Relaxed structures: Si0.1875Ge0.8125/Si0.875Sn0.125 on Ge(001)

Each layer is strained to the substrate's lattice, and an alloy is one quasirandom cell.

A superlattice of the two layers (Ge39Si52Sn5), relaxed in r2SCAN:
96
Lattice="7.9903 0 0 0 7.9903 0 0 0 33.2125" pbc="T T T"
Ge 7.978 3.994 0.616
Ge 7.95 0.006 0.659
Ge 4.001 4.121 0.725
Ge 4.031 7.868 0.769
Ge 1.968 0.01 2.105
Ge 1.966 3.989 2.085
Ge 6.02 4.05 2.101
Si 6.02 7.94 2.114
Ge 5.999 1.974 3.44
Si 1.988 2.007 3.467
Ge 1.953 5.986 3.507
Si 6.036 6.018 3.493
Ge 3.974 2.003 4.832
Ge 4.026 5.992 4.833
Ge 0.018 2.001 4.88
Ge 7.956 5.992 4.941
Ge 3.994 0.002 6.248
Si 0 0.013 6.266
Ge 4.025 3.996 6.268
Si 7.962 3.984 6.286
Ge 1.971 0 7.645
Ge 6.019 0.01 7.642
Ge 1.972 3.994 7.647
Si 6.019 3.987 7.642
Ge 6.003 2.027 9.04
Ge 6.006 5.964 9.035
Ge 1.991 1.993 9.072
Ge 1.989 5.996 9.066
Ge 4.01 1.997 10.462
Ge 7.979 1.997 10.488
Ge 4.002 5.989 10.464
Ge 7.988 5.989 10.487
Ge 4.029 0.002 11.89
Ge 0.003 3.992 11.906
Ge 3.995 3.988 11.882
Ge 7.96 7.988 11.913
Ge 2.007 0.028 13.301
Ge 2.008 3.961 13.319
Ge 5.985 4.015 13.309
Si 5.986 7.967 13.297
Si 2.002 1.988 14.71
Ge 5.992 1.961 14.676
Ge 2.014 5.995 14.692
Si 5.979 6.023 14.651
Ge 7.948 6 16.031
Ge 0.018 1.982 16.096
Ge 3.981 1.982 16.099
Ge 4.041 6 16.095
Si 7.97 4.027 17.41
Si 7.986 7.948 17.444
Si 4.019 3.991 17.453
Si 4.005 7.985 17.487
Si 1.98 4.025 18.698
Si 6.016 4.001 18.788
Si 1.981 7.949 18.765
Si 6.016 7.972 18.798
Si 1.879 2.022 19.956
Si 6.116 1.992 20.082
Si 2.007 5.951 20.111
Si 5.989 5.984 20.16
Si 0.064 2.014 21.443
Sn 3.94 2.012 21.449
Si 0.028 5.966 21.442
Si 3.97 5.956 21.505
Si 0.143 7.973 22.713
Si 0.034 4.005 22.817
Si 3.843 7.879 22.859
Si 3.977 4.079 22.962
Sn 6.03 0.07 24.154
Si 6.04 3.94 24.159
Si 1.962 4.029 24.262
Si 1.946 7.947 24.253
Si 1.883 1.998 25.528
Si 6.122 2.128 25.625
Si 1.967 5.987 25.67
Sn 5.998 5.888 25.784
Si 0.035 2.032 27.023
Sn 3.975 2.025 27.026
Si 0.141 5.982 27.141
Si 3.838 5.977 27.155
Si 0.026 0.007 28.379
Si 0.058 4.007 28.429
Si 3.965 7.906 28.505
Si 3.938 4.09 28.556
Si 6.03 4.04 29.746
Si 6.029 7.954 29.734
Si 1.956 0.001 29.794
Si 1.957 4.004 29.861
Si 6.101 1.998 30.993
Si 1.883 1.983 31.101
Si 6.021 6.001 31.14
Si 1.967 6.016 31.169
Sn 4.024 1.986 32.487
Si 7.955 1.988 32.457
Si 3.998 6.01 32.47
Si 7.984 6.008 32.495
